Relaxed point defects in AuCu (P4/mmm)

Each is one defect in a periodic cell, named by the atoms that it adds and removes. Nearby atoms may have rearranged, and its site needn't be the most stable one. Unless it was free, the lattice is the bulk crystal's, which may come from another functional.

One Cu vacancy (Au25Cu24), relaxed in r2SCAN:
49
Lattice="0 -8.5914 3.5431 -5.7276 2.8638 7.0861 -8.5914 2.8638 -3.5431" pbc="T T T"
Cu -7.159 1.395 -1.773
Cu -4.296 1.428 -1.77
Au -8.571 2.887 -0.057
Au -8.595 0.002 0
Au -5.724 -0.002 0
Au -2.857 -0.005 -0.005
Au -8.567 -5.707 0.061
Au -8.569 -2.883 0.055
Au -5.748 -2.887 0.057
Cu -10.059 -4.295 1.772
Cu -4.26 -4.296 1.771
Cu -1.425 -4.299 1.777
Cu -10.023 -1.428 1.77
Cu -7.16 -1.395 1.773
Cu -4.292 -1.427 1.771
Cu -1.436 -1.437 1.772
Cu -10.018 1.438 1.768
Cu -4.302 1.435 1.766
Cu -7.16 1.452 1.755
Au -5.75 -5.709 3.488
Au -2.864 -5.728 3.543
Au -11.459 -2.856 3.539
Au -8.576 -2.881 3.492
Au -5.752 -2.885 3.482
Au -2.871 -2.859 3.548
Au -11.461 -0.001 3.54
Au -11.452 2.866 3.535
Au -8.586 2.865 3.546
Au -8.595 -0.003 3.552
Au -5.725 0.004 3.551
Au -2.86 0.008 3.558
Cu -10.007 -4.283 5.306
Cu -7.163 -4.295 5.288
Cu -4.322 -4.295 5.295
Cu -7.158 -1.457 5.298
Cu -12.884 -1.433 5.341
Cu -10.039 -1.445 5.323
Cu -4.302 -1.436 5.309
Cu -12.887 1.412 5.331
Cu -10.029 1.426 5.318
Cu -7.153 1.436 5.32
Cu -4.297 1.457 5.331
Au -5.729 -5.724 7.084
Au -8.588 -2.872 7.09
Au -5.727 -2.867 7.088
Au -11.471 -2.846 7.138
Au -8.595 -0.008 7.072
Au -5.73 -0.004 7.079
Cu -7.133 -4.296 8.877
